Relaxed structures from a DFT study of these cases:
- a 2-atom Cu cluster on Si(100)-(2×1), with one OH and one H on each dimer, and every OH on the same side of the row
- a single Cu adatom on Si(100)-(2×1), with one OH and one H on each dimer, and every OH on the same side of the row
- a 3-atom Cu cluster on Si(100)-(2×1), with one OH and one H on each dimer, and every OH on the same side of the row
- a 4-atom Cu cluster on Si(100)-(2×1), with one OH and one H on each dimer, and every OH on the same side of the row
- a 5-atom Cu cluster on Si(100)-(2×1), with one OH and one H on each dimer, and every OH on the same side of the row
- a 6-atom Cu cluster on Si(100)-(2×1), with one OH and one H on each dimer, and every OH on the same side of the row

They can include metastable forms and reference structures, such as a clean host or a free molecule. Learned potentials proposed many of the starting structures, and made any amorphous part.

A slab (Cu2H24O4Si56), relaxed in r2SCAN+rVV10 with the first 32 atoms held:
86
Lattice="10.8715 0 0 0 10.8715 0 0 0 29.5" pbc="T T F"
H 0.806 0.806 2.006
H 6.239 0.804 2
H 1.912 1.912 2.006
H 7.35 1.914 2
H 3.524 3.524 2.006
H 8.957 3.522 2
H 4.63 4.63 2.006
H 10.068 4.632 2
H 0.804 6.239 2
H 6.242 6.242 2.006
H 7.348 7.348 2.006
H 1.914 7.35 2
H 3.522 8.957 2
H 8.959 8.959 2.006
H 4.632 10.068 2
H 10.066 10.066 2.006
Si 0 0 2.928
Si 5.436 0 2.928
Si 2.718 2.718 2.928
Si 8.154 2.718 2.928
Si 0 5.436 2.928
Si 5.436 5.436 2.928
Si 2.718 8.154 2.928
Si 8.154 8.154 2.928
Si 4.077 1.359 4.287
Si 9.513 1.359 4.287
Si 1.359 4.077 4.287
Si 6.795 4.077 4.287
Si 4.077 6.795 4.287
Si 9.513 6.795 4.287
Si 1.359 9.513 4.287
Si 6.795 9.513 4.287
Si 10.855 2.731 5.635
Si 8.172 5.403 5.633
Si 2.691 5.463 5.649
Si 0.018 8.142 5.646
Si 5.421 8.169 5.628
Si 2.739 10.854 5.632
Si 8.125 0.031 5.658
Si 5.451 2.709 5.66
Si 1.366 1.361 6.916
Si 4.068 4.09 6.942
Si 6.789 6.782 6.902
Si 9.516 9.525 6.934
Si 4.082 9.508 7.044
Si 6.793 1.369 7.109
Si 9.511 4.06 7.06
Si 1.353 6.805 7.085
Si 2.719 2.709 8.249
Si 8.175 8.107 8.208
Si 0.024 0.006 8.251
Si 5.424 5.464 8.257
Si 8.156 2.763 8.538
Si 10.852 5.425 8.458
Si 2.727 8.181 8.465
Si 5.387 10.868 8.496
Cu 7.315 0.836 9.725
Si 1.408 4.008 9.692
Si 4.129 6.763 9.736
Si 9.442 6.843 9.718
Si 6.879 9.368 9.678
Si 1.317 9.602 9.725
Si 9.643 1.274 9.78
Si 4.011 1.444 9.769
Si 6.711 4.194 9.756
Si 4.844 3.344 10.913
Si 10.418 8.617 10.912
Si 2.211 0.525 10.97
Si 0.52 2.26 11.002
Si 3.105 5.025 10.957
Si 7.641 5.975 10.967
Si 5.916 7.672 10.979
Si 8.669 10.275 11.008
Cu 6.193 1.637 11.554
H 10.8 8.223 12.306
H 2.582 0.139 12.367
H 5.269 2.878 12.369
H 8.016 5.598 12.364
O 0.066 2.723 12.529
O 2.483 5.419 12.454
O 5.428 8.144 12.497
O 8.196 10.399 12.61
H 0.551 3.472 12.892
H 6.012 8.777 12.93
H 3.002 6.034 12.981
H 8.916 10.405 13.249

A slab (Cu2H24O4Si56), relaxed in r2SCAN+rVV10 with the first 32 atoms held:
86
Lattice="10.8715 0 0 0 10.8715 0 0 0 29.5" pbc="T T F"
H 0.806 0.806 2.006
H 6.239 0.804 2
H 1.912 1.912 2.006
H 7.35 1.914 2
H 3.524 3.524 2.006
H 8.957 3.522 2
H 4.63 4.63 2.006
H 10.068 4.632 2
H 0.804 6.239 2
H 6.242 6.242 2.006
H 7.348 7.348 2.006
H 1.914 7.35 2
H 3.522 8.957 2
H 8.959 8.959 2.006
H 4.632 10.068 2
H 10.066 10.066 2.006
Si 0 0 2.928
Si 5.436 0 2.928
Si 2.718 2.718 2.928
Si 8.154 2.718 2.928
Si 0 5.436 2.928
Si 5.436 5.436 2.928
Si 2.718 8.154 2.928
Si 8.154 8.154 2.928
Si 4.077 1.359 4.287
Si 9.513 1.359 4.287
Si 1.359 4.077 4.287
Si 6.795 4.077 4.287
Si 4.077 6.795 4.287
Si 9.513 6.795 4.287
Si 1.359 9.513 4.287
Si 6.795 9.513 4.287
Si 8.14 0.016 5.627
Si 5.46 2.701 5.631
Si 2.703 5.449 5.632
Si 0.019 8.127 5.634
Si 5.41 8.18 5.649
Si 2.734 10.857 5.647
Si 10.843 2.748 5.658
Si 8.167 5.424 5.663
Si 1.357 1.367 6.936
Si 4.091 4.085 6.912
Si 6.785 6.806 6.945
Si 9.512 9.508 6.907
Si 6.805 1.358 7.041
Si 9.508 4.08 7.111
Si 1.362 6.784 7.054
Si 4.071 9.521 7.085
Si 2.756 2.715 8.232
Si 8.152 8.177 8.25
Si 0.01 10.839 8.232
Si 5.434 5.432 8.261
Si 5.449 0.029 8.456
Si 8.104 2.706 8.514
Si 0.002 5.49 8.524
Si 2.697 8.143 8.462
Si 9.606 1.233 9.733
Si 4.041 1.444 9.72
Cu 10.047 3.561 9.688
Si 1.508 4.002 9.736
Si 4.13 6.743 9.716
Si 6.864 9.49 9.715
Si 1.289 9.564 9.721
Si 6.731 4.165 9.775
Si 9.43 6.907 9.757
Si 2.273 0.461 10.913
Si 7.545 6.079 10.912
Si 0.577 2.171 11.006
Si 4.931 3.239 10.967
Si 3.243 4.975 10.992
Si 5.837 7.785 10.963
Si 10.362 8.685 10.969
Si 8.639 10.384 10.994
Cu 8.93 4.401 11.499
H 2.656 0.07 12.305
H 5.29 2.855 12.368
H 7.985 5.601 12.36
H 10.738 8.305 12.366
O 8.237 0.039 12.52
O 2.841 5.518 12.513
O 5.392 8.359 12.46
O 0.345 2.559 12.614
H 4.732 7.838 12.929
H 2.259 4.946 13.022
H 7.53 10.428 12.958
H 10.689 1.933 13.121

A slab (Cu2H24O4Si56), relaxed in PBEsol with the first 32 atoms held:
86
Lattice="10.8715 0 0 0 10.8715 0 0 0 29.5" pbc="T T F"
H 0.806 0.806 2.006
H 6.239 0.804 2
H 1.912 1.912 2.006
H 7.35 1.914 2
H 3.524 3.524 2.006
H 8.957 3.522 2
H 4.63 4.63 2.006
H 10.068 4.632 2
H 0.804 6.239 2
H 6.242 6.242 2.006
H 7.348 7.348 2.006
H 1.914 7.35 2
H 3.522 8.957 2
H 8.959 8.959 2.006
H 4.632 10.068 2
H 10.066 10.066 2.006
Si 0 0 2.928
Si 5.436 0 2.928
Si 2.718 2.718 2.928
Si 8.154 2.718 2.928
Si 0 5.436 2.928
Si 5.436 5.436 2.928
Si 2.718 8.154 2.928
Si 8.154 8.154 2.928
Si 4.077 1.359 4.287
Si 9.513 1.359 4.287
Si 1.359 4.077 4.287
Si 6.795 4.077 4.287
Si 4.077 6.795 4.287
Si 9.513 6.795 4.287
Si 1.359 9.513 4.287
Si 6.795 9.513 4.287
Si 8.138 0.018 5.639
Si 5.464 2.702 5.634
Si 10.854 2.738 5.635
Si 8.165 5.413 5.638
Si 2.696 5.461 5.643
Si 0.021 8.146 5.645
Si 5.412 8.172 5.645
Si 2.733 10.846 5.641
Si 1.334 1.337 6.921
Si 4.096 4.091 6.915
Si 6.779 6.779 6.93
Si 9.527 9.536 6.938
Si 6.807 1.367 7.054
Si 9.51 4.071 7.053
Si 1.36 6.806 7.07
Si 4.067 9.507 7.072
Si 2.754 2.68 8.18
Si 8.18 8.124 8.208
Si 10.827 0.054 8.311
Si 5.43 5.429 8.292
Si 10.856 5.443 8.438
Si 5.459 10.861 8.43
Si 8.177 2.705 8.454
Si 2.706 8.159 8.485
Si 1.448 3.995 9.6
Si 6.882 9.423 9.645
Si 4.013 1.381 9.68
Si 6.786 4.126 9.735
Si 9.449 6.857 9.725
Si 1.259 9.579 9.723
Si 4.132 6.746 9.772
Si 9.51 1.34 9.874
Si 4.862 3.225 10.846
Si 2.247 0.465 10.923
Si 0.624 2.225 10.886
Si 3.152 4.921 10.908
Si 7.643 5.96 10.94
Si 5.954 7.69 10.934
Si 10.348 8.651 10.953
Si 8.604 10.316 10.971
Cu 6.965 2.944 11.799
Cu 9.198 2.602 11.938
H 2.626 0.144 12.343
H 5.344 2.819 12.322
O 2.471 5.146 12.43
H 8.003 5.624 12.367
H 10.735 8.26 12.354
O 0.295 2.784 12.487
O 5.541 8.184 12.474
O 8.037 10.612 12.514
H 7.916 0.726 12.639
H 0.733 3.63 12.716
H 6.128 8.878 12.831
H 2.973 5.69 13.059

A slab (Cu2H24O4Si56), relaxed in rev-vdW-DF2 with the first 32 atoms held:
86
Lattice="10.8715 0 0 0 10.8715 0 0 0 29.5" pbc="T T F"
H 0.806 0.806 2.006
H 6.239 0.804 2
H 1.912 1.912 2.006
H 7.35 1.914 2
H 3.524 3.524 2.006
H 8.957 3.522 2
H 4.63 4.63 2.006
H 10.068 4.632 2
H 0.804 6.239 2
H 6.242 6.242 2.006
H 7.348 7.348 2.006
H 1.914 7.35 2
H 3.522 8.957 2
H 8.959 8.959 2.006
H 4.632 10.068 2
H 10.066 10.066 2.006
Si 0 0 2.928
Si 5.436 0 2.928
Si 2.718 2.718 2.928
Si 8.154 2.718 2.928
Si 0 5.436 2.928
Si 5.436 5.436 2.928
Si 2.718 8.154 2.928
Si 8.154 8.154 2.928
Si 4.077 1.359 4.287
Si 9.513 1.359 4.287
Si 1.359 4.077 4.287
Si 6.795 4.077 4.287
Si 4.077 6.795 4.287
Si 9.513 6.795 4.287
Si 1.359 9.513 4.287
Si 6.795 9.513 4.287
Si 5.466 2.701 5.65
Si 8.139 0.019 5.653
Si 10.851 2.737 5.65
Si 8.166 5.412 5.653
Si 2.699 5.458 5.655
Si 0.019 8.146 5.657
Si 5.415 8.17 5.657
Si 2.73 10.85 5.654
Si 1.33 1.339 6.949
Si 4.097 4.088 6.941
Si 6.783 6.779 6.954
Si 9.525 9.535 6.962
Si 6.815 1.373 7.087
Si 9.502 4.064 7.084
Si 1.357 6.8 7.089
Si 4.072 9.513 7.09
Si 2.744 2.686 8.218
Si 8.175 8.13 8.246
Si 10.825 0.05 8.346
Si 5.441 5.421 8.323
Si 8.174 2.708 8.523
Si 10.851 5.436 8.471
Si 2.706 8.162 8.501
Si 5.465 10.867 8.465
Si 4.012 1.385 9.721
Si 1.439 3.997 9.659
Si 6.886 9.436 9.701
Si 6.773 4.127 9.821
Si 4.133 6.754 9.79
Si 9.445 6.853 9.765
Si 1.267 9.573 9.762
Si 9.527 1.338 9.947
Si 4.83 3.233 10.914
Si 2.267 0.446 10.983
Si 0.639 2.215 10.96
Si 3.137 4.958 10.957
Si 7.64 5.979 11.009
Si 5.935 7.704 10.983
Si 10.373 8.625 11.01
Si 8.627 10.299 11.04
Cu 6.922 2.901 11.941
Cu 9.171 2.618 12.108
H 2.66 0.111 12.394
H 5.249 2.828 12.399
H 8.015 5.677 12.435
H 10.768 8.223 12.404
O 2.47 5.224 12.484
O 5.462 8.179 12.521
O 0.331 2.757 12.574
O 8.069 10.524 12.607
H 7.918 0.614 12.8
H 0.762 3.6 12.823
H 6.058 8.825 12.944
H 2.967 5.802 13.088

A slab (Cu2H24O4Si56), relaxed in PBEsol with the first 32 atoms held:
86
Lattice="10.8715 0 0 0 10.8715 0 0 0 29.5" pbc="T T F"
H 0.806 0.806 2.006
H 6.239 0.804 2
H 1.912 1.912 2.006
H 7.35 1.914 2
H 3.524 3.524 2.006
H 8.957 3.522 2
H 4.63 4.63 2.006
H 10.068 4.632 2
H 0.804 6.239 2
H 6.242 6.242 2.006
H 7.348 7.348 2.006
H 1.914 7.35 2
H 3.522 8.957 2
H 8.959 8.959 2.006
H 4.632 10.068 2
H 10.066 10.066 2.006
Si 0 0 2.928
Si 5.436 0 2.928
Si 2.718 2.718 2.928
Si 8.154 2.718 2.928
Si 0 5.436 2.928
Si 5.436 5.436 2.928
Si 2.718 8.154 2.928
Si 8.154 8.154 2.928
Si 4.077 1.359 4.287
Si 9.513 1.359 4.287
Si 1.359 4.077 4.287
Si 6.795 4.077 4.287
Si 4.077 6.795 4.287
Si 9.513 6.795 4.287
Si 1.359 9.513 4.287
Si 6.795 9.513 4.287
Si 10.857 2.731 5.632
Si 8.172 5.402 5.629
Si 2.691 5.463 5.648
Si 0.019 8.144 5.645
Si 5.422 8.167 5.62
Si 2.736 10.855 5.626
Si 8.123 0.034 5.653
Si 5.453 2.71 5.66
Si 1.372 1.366 6.915
Si 4.07 4.093 6.942
Si 6.788 6.78 6.894
Si 9.517 9.534 6.928
Si 4.078 9.504 7.023
Si 6.796 1.369 7.107
Si 9.513 4.061 7.052
Si 1.354 6.806 7.08
Si 0.023 0.018 8.249
Si 8.18 8.105 8.191
Si 2.739 2.7 8.253
Si 5.426 5.467 8.26
Si 10.852 5.427 8.444
Si 8.164 2.771 8.537
Si 2.727 8.187 8.452
Si 5.375 10.86 8.471
Si 6.868 9.364 9.646
Cu 7.328 0.83 9.661
Si 1.411 4.01 9.671
Si 4.129 6.779 9.733
Si 9.447 6.848 9.702
Si 1.323 9.611 9.709
Si 9.651 1.287 9.787
Si 4.043 1.44 9.777
Si 6.719 4.2 9.752
Si 2.22 0.531 10.949
Si 4.825 3.4 10.898
Si 3.082 5.051 10.944
Si 7.644 5.988 10.947
Si 10.416 8.63 10.885
Si 0.544 2.269 10.998
Si 5.926 7.678 10.97
Si 8.659 10.269 10.978
Cu 6.021 1.557 11.402
H 5.28 2.856 12.33
H 10.786 8.242 12.297
H 2.57 0.139 12.362
O 2.449 5.425 12.45
H 8.021 5.617 12.358
O 0.134 2.746 12.541
O 5.47 8.17 12.498
O 8.152 10.38 12.58
H 0.636 3.514 12.867
H 6.081 8.819 12.894
H 2.982 6.034 12.989
H 8.877 10.366 13.229

A slab (Cu2H24O4Si56), relaxed in rev-vdW-DF2 with the first 32 atoms held:
86
Lattice="10.8715 0 0 0 10.8715 0 0 0 29.5" pbc="T T F"
H 0.806 0.806 2.006
H 6.239 0.804 2
H 1.912 1.912 2.006
H 7.35 1.914 2
H 3.524 3.524 2.006
H 8.957 3.522 2
H 4.63 4.63 2.006
H 10.068 4.632 2
H 0.804 6.239 2
H 6.242 6.242 2.006
H 7.348 7.348 2.006
H 1.914 7.35 2
H 3.522 8.957 2
H 8.959 8.959 2.006
H 4.632 10.068 2
H 10.066 10.066 2.006
Si 0 0 2.928
Si 5.436 0 2.928
Si 2.718 2.718 2.928
Si 8.154 2.718 2.928
Si 0 5.436 2.928
Si 5.436 5.436 2.928
Si 2.718 8.154 2.928
Si 8.154 8.154 2.928
Si 4.077 1.359 4.287
Si 9.513 1.359 4.287
Si 1.359 4.077 4.287
Si 6.795 4.077 4.287
Si 4.077 6.795 4.287
Si 9.513 6.795 4.287
Si 1.359 9.513 4.287
Si 6.795 9.513 4.287
Si 10.855 2.729 5.644
Si 8.171 5.405 5.645
Si 5.424 8.169 5.642
Si 2.74 10.854 5.645
Si 8.127 0.029 5.668
Si 5.451 2.709 5.665
Si 2.694 5.461 5.658
Si 0.018 8.142 5.656
Si 1.361 1.357 6.938
Si 6.79 6.782 6.931
Si 4.071 4.088 6.959
Si 9.515 9.524 6.955
Si 6.792 1.373 7.121
Si 9.509 4.057 7.074
Si 1.356 6.803 7.098
Si 4.091 9.513 7.067
Si 8.178 8.112 8.246
Si 0.018 0.003 8.286
Si 2.724 2.703 8.272
Si 5.432 5.45 8.292
Si 5.411 0.002 8.525
Si 10.853 5.418 8.471
Si 2.736 8.178 8.482
Si 8.159 2.741 8.557
Si 1.404 4.004 9.716
Si 9.447 6.826 9.748
Si 6.893 9.371 9.742
Si 9.633 1.258 9.834
Si 4.013 1.442 9.803
Si 6.713 4.166 9.803
Si 4.128 6.76 9.769
Si 1.329 9.592 9.752
Cu 7.265 0.874 9.95
Si 2.22 0.513 11.012
Si 0.523 2.256 11.04
Si 4.833 3.332 10.971
Si 3.094 5.024 10.988
Si 7.649 5.954 11.012
Si 5.917 7.658 11.024
Si 10.462 8.569 10.957
Si 8.716 10.229 11.075
Cu 6.24 1.717 11.827
H 10.866 8.156 12.35
H 2.595 0.12 12.416
H 8.037 5.583 12.418
H 5.182 2.949 12.48
O 2.445 5.417 12.492
O 0.074 2.729 12.582
O 5.416 8.123 12.556
O 8.255 10.342 12.699
H 0.568 3.486 12.943
H 2.955 6.049 13.028
H 6 8.767 12.995
H 8.992 10.313 13.333

A slab (Cu3H24O4Si56, net moment 1 μB), relaxed in r2SCAN+rVV10 with the first 32 atoms held:
87
Lattice="10.8715 0 0 0 10.8715 0 0 0 29.5" pbc="T T F"
H 0.806 0.806 2.006
H 6.239 0.804 2
H 1.912 1.912 2.006
H 7.35 1.914 2
H 3.524 3.524 2.006
H 8.957 3.522 2
H 4.63 4.63 2.006
H 10.068 4.632 2
H 0.804 6.239 2
H 6.242 6.242 2.006
H 7.348 7.348 2.006
H 1.914 7.35 2
H 3.522 8.957 2
H 8.959 8.959 2.006
H 4.632 10.068 2
H 10.066 10.066 2.006
Si 0 0 2.928
Si 5.436 0 2.928
Si 2.718 2.718 2.928
Si 8.154 2.718 2.928
Si 0 5.436 2.928
Si 5.436 5.436 2.928
Si 2.718 8.154 2.928
Si 8.154 8.154 2.928
Si 4.077 1.359 4.287
Si 9.513 1.359 4.287
Si 1.359 4.077 4.287
Si 6.795 4.077 4.287
Si 4.077 6.795 4.287
Si 9.513 6.795 4.287
Si 1.359 9.513 4.287
Si 6.795 9.513 4.287
Si 8.136 0.013 5.645
Si 5.447 2.695 5.634
Si 8.176 5.418 5.646
Si 2.697 5.459 5.644
Si 0.017 8.141 5.643
Si 5.42 8.171 5.635
Si 2.739 10.852 5.635
Si 10.854 2.737 5.652
Si 1.361 1.345 6.93
Si 4.063 4.059 6.92
Si 6.792 6.797 6.93
Si 9.506 9.506 6.94
Si 4.081 9.51 7.042
Si 6.784 1.355 7.056
Si 9.518 4.087 7.078
Si 1.365 6.814 7.067
Si 5.457 5.39 8.223
Si 2.725 2.688 8.258
Si 8.153 8.139 8.269
Si 0.019 10.847 8.258
Si 8.133 2.709 8.435
Si 0.015 5.473 8.458
Si 2.744 8.161 8.458
Si 5.436 10.837 8.454
Si 9.542 1.284 9.668
Si 1.429 4.039 9.688
Si 6.733 4.104 9.72
Si 9.467 6.866 9.741
Si 3.997 1.394 9.802
Si 4.21 6.638 9.767
Si 6.882 9.402 9.814
Si 1.274 9.596 9.859
Cu 4.769 10.034 10.622
Cu 3.022 8.301 10.793
Si 2.043 0.702 10.944
Si 0.335 2.366 10.9
Si 7.741 5.833 10.946
Si 4.957 3.183 10.97
Si 3.219 4.866 10.972
Si 6.026 7.515 11.038
Si 10.318 8.674 11.004
Si 8.64 10.423 10.992
H 8.152 5.41 12.316
Cu 3.093 10.028 12.284
H 5.35 2.819 12.363
O 10.627 2.774 12.404
H 10.669 8.295 12.405
O 8.189 0.069 12.497
H 2.244 0.536 12.547
O 2.665 5.215 12.5
O 5.755 7.662 12.666
H 5.066 8.323 12.844
H 8.7 0.801 12.858
H 0.27 3.423 12.895
H 3.185 5.852 13.002

A slab (Cu3H24O4Si56, net moment 1 μB), relaxed in r2SCAN+rVV10 with the first 32 atoms held:
87
Lattice="10.8715 0 0 0 10.8715 0 0 0 29.5" pbc="T T F"
H 0.806 0.806 2.006
H 6.239 0.804 2
H 1.912 1.912 2.006
H 7.35 1.914 2
H 3.524 3.524 2.006
H 8.957 3.522 2
H 4.63 4.63 2.006
H 10.068 4.632 2
H 0.804 6.239 2
H 6.242 6.242 2.006
H 7.348 7.348 2.006
H 1.914 7.35 2
H 3.522 8.957 2
H 8.959 8.959 2.006
H 4.632 10.068 2
H 10.066 10.066 2.006
Si 0 0 2.928
Si 5.436 0 2.928
Si 2.718 2.718 2.928
Si 8.154 2.718 2.928
Si 0 5.436 2.928
Si 5.436 5.436 2.928
Si 2.718 8.154 2.928
Si 8.154 8.154 2.928
Si 4.077 1.359 4.287
Si 9.513 1.359 4.287
Si 1.359 4.077 4.287
Si 6.795 4.077 4.287
Si 4.077 6.795 4.287
Si 9.513 6.795 4.287
Si 1.359 9.513 4.287
Si 6.795 9.513 4.287
Si 8.142 0.019 5.635
Si 5.453 2.698 5.637
Si 10.845 2.741 5.649
Si 8.172 5.418 5.649
Si 0.018 8.133 5.649
Si 5.421 8.169 5.642
Si 2.738 10.859 5.641
Si 2.694 5.456 5.651
Si 1.359 1.362 6.926
Si 4.078 4.076 6.932
Si 6.8 6.802 6.936
Si 9.505 9.507 6.935
Si 6.802 1.359 7.04
Si 9.483 4.055 7.084
Si 1.348 6.79 7.083
Si 4.075 9.509 7.059
Si 5.453 5.42 8.247
Si 0.021 10.853 8.246
Si 2.694 2.737 8.261
Si 8.14 8.169 8.281
Si 5.468 -0.001 8.434
Si 8.114 2.684 8.509
Si 10.839 5.427 8.469
Si 2.735 8.151 8.457
Si 9.57 1.265 9.713
Si 3.998 1.429 9.731
Si 1.394 4.027 9.744
Si 4.159 6.733 9.689
Si 9.421 6.841 9.729
Si 1.301 9.539 9.72
Si 6.718 4.125 9.763
Si 6.857 9.46 9.829
Cu 6.226 0.96 10.475
Si 2.148 0.508 10.907
Si 3.174 5 10.931
Si 0.44 2.228 10.955
Si 4.886 3.274 10.972
Si 7.641 5.922 10.977
Si 5.917 7.618 10.99
Si 10.418 8.583 10.951
Si 8.751 10.328 10.96
Cu 4.307 0.377 11.927
H 10.815 8.214 12.343
H 2.669 0.133 12.361
H 5.15 3.03 12.426
H 8.038 5.541 12.365
O 10.732 2.539 12.488
O 2.679 5.431 12.461
O 5.424 7.936 12.547
O 8.495 10.713 12.625
Cu 6.481 10.84 12.57
H 5.185 8.878 12.684
H 8.968 0.633 12.92
H 3.255 6.054 12.918
H 0.37 3.151 13.028

A slab (Cu3H24O4Si56, net moment 1 μB), relaxed in r2SCAN+rVV10 with the first 32 atoms held:
87
Lattice="10.8715 0 0 0 10.8715 0 0 0 29.5" pbc="T T F"
H 0.806 0.806 2.006
H 6.239 0.804 2
H 1.912 1.912 2.006
H 7.35 1.914 2
H 3.524 3.524 2.006
H 8.957 3.522 2
H 4.63 4.63 2.006
H 10.068 4.632 2
H 0.804 6.239 2
H 6.242 6.242 2.006
H 7.348 7.348 2.006
H 1.914 7.35 2
H 3.522 8.957 2
H 8.959 8.959 2.006
H 4.632 10.068 2
H 10.066 10.066 2.006
Si 0 0 2.928
Si 5.436 0 2.928
Si 2.718 2.718 2.928
Si 8.154 2.718 2.928
Si 0 5.436 2.928
Si 5.436 5.436 2.928
Si 2.718 8.154 2.928
Si 8.154 8.154 2.928
Si 4.077 1.359 4.287
Si 9.513 1.359 4.287
Si 1.359 4.077 4.287
Si 6.795 4.077 4.287
Si 4.077 6.795 4.287
Si 9.513 6.795 4.287
Si 1.359 9.513 4.287
Si 6.795 9.513 4.287
Si 8.137 0.01 5.631
Si 5.449 2.699 5.633
Si 10.855 2.737 5.647
Si 8.172 5.422 5.647
Si 2.695 5.457 5.65
Si 5.417 8.179 5.647
Si 2.742 10.858 5.646
Si 0.013 8.134 5.655
Si 1.364 1.365 6.934
Si 4.075 4.074 6.932
Si 6.804 6.809 6.934
Si 9.512 9.522 6.946
Si 6.794 1.35 7.023
Si 9.508 4.075 7.073
Si 1.353 6.792 7.084
Si 4.108 9.545 7.076
Si 5.439 5.444 8.242
Si 0.011 0.009 8.266
Si 2.733 2.711 8.272
Si 8.15 8.166 8.287
Si 8.136 2.678 8.431
Si 2.731 8.176 8.439
Si 5.485 0.04 8.5
Si 10.864 5.415 8.487
Si 1.438 4.017 9.75
Si 6.739 4.157 9.737
Si 4.142 6.753 9.687
Si 9.473 6.868 9.737
Si 1.336 9.588 9.706
Si 9.601 1.33 9.786
Si 4.069 1.447 9.754
Si 6.887 9.509 9.792
Cu 7.297 1.952 10.576
Si 2.302 0.466 10.947
Si 3.203 5.002 10.947
Si 7.613 6.053 10.912
Si 10.447 8.635 10.931
Si 0.614 2.169 10.96
Si 4.913 3.268 10.984
Si 5.87 7.726 10.955
Si 8.738 10.351 10.987
Cu 7.83 3.932 11.859
Cu 9.028 1.952 12.163
H 2.656 0.077 12.347
H 10.818 8.257 12.336
H 5.164 2.985 12.433
H 7.96 5.534 12.385
O 2.687 5.447 12.468
O 5.271 8.042 12.48
O 0.198 2.427 12.603
O 8.561 10.682 12.662
H 0.307 3.328 12.926
H 3.22 6.123 12.899
H 5.743 8.699 12.998
H 9.179 10.177 13.202

A slab (Cu3H24O4Si56), relaxed in r2SCAN+rVV10 with the first 32 atoms held:
87
Lattice="10.8715 0 0 0 10.8715 0 0 0 29.5" pbc="T T F"
H 0.806 0.806 2.006
H 6.239 0.804 2
H 1.912 1.912 2.006
H 7.35 1.914 2
H 3.524 3.524 2.006
H 8.957 3.522 2
H 4.63 4.63 2.006
H 10.068 4.632 2
H 0.804 6.239 2
H 6.242 6.242 2.006
H 7.348 7.348 2.006
H 1.914 7.35 2
H 3.522 8.957 2
H 8.959 8.959 2.006
H 4.632 10.068 2
H 10.066 10.066 2.006
Si 0 0 2.928
Si 5.436 0 2.928
Si 2.718 2.718 2.928
Si 8.154 2.718 2.928
Si 0 5.436 2.928
Si 5.436 5.436 2.928
Si 2.718 8.154 2.928
Si 8.154 8.154 2.928
Si 4.077 1.359 4.287
Si 9.513 1.359 4.287
Si 1.359 4.077 4.287
Si 6.795 4.077 4.287
Si 4.077 6.795 4.287
Si 9.513 6.795 4.287
Si 1.359 9.513 4.287
Si 6.795 9.513 4.287
Si 5.456 2.699 5.625
Si 10.87 2.733 5.642
Si 8.165 5.425 5.639
Si 2.685 5.459 5.642
Si 0.015 8.138 5.646
Si 5.411 8.187 5.646
Si 2.734 10.858 5.645
Si 8.145 10.867 5.634
Si 4.071 4.071 6.906
Si 6.797 6.813 6.929
Si 6.795 1.338 7.024
Si 1.362 1.354 6.953
Si 9.541 4.101 7.044
Si 9.508 9.499 6.957
Si 1.349 6.803 7.078
Si 4.076 9.536 7.083
Si 2.764 2.699 8.245
Si 5.39 5.47 8.196
Si 10.87 -0.001 8.256
Si 8.189 2.679 8.349
Si 8.159 8.121 8.277
Si 5.47 0.021 8.479
Si 10.861 5.441 8.474
Si 2.697 8.183 8.451
Si 6.735 4.161 9.598
Si 1.454 4.017 9.661
Si 4.122 6.767 9.689
Si 6.879 9.455 9.728
Si 1.286 9.587 9.734
Si 9.661 1.302 9.817
Si 4.059 1.436 9.775
Si 9.45 6.839 9.79
Cu 7.585 2.017 10.521
Si 2.278 0.468 10.949
Si 0.659 2.221 10.903
Si 4.888 3.35 10.883
Si 3.157 5.008 10.885
Si 7.552 5.973 10.876
Si 5.886 7.695 10.904
Si 10.385 8.648 10.957
Si 8.658 10.334 11.006
Cu 7.049 3.813 11.945
Cu 9.111 2.696 12.16
H 2.638 0.09 12.348
H 5.389 3.266 12.376
O 2.594 5.359 12.418
H 7.701 5.386 12.354
O 5.354 8.055 12.442
H 10.761 8.306 12.362
O 0.209 2.716 12.494
O 8.281 10.542 12.619
H 7.935 0.556 12.816
H 0.667 3.504 12.819
H 3.091 6.028 12.901
H 5.946 8.611 12.959
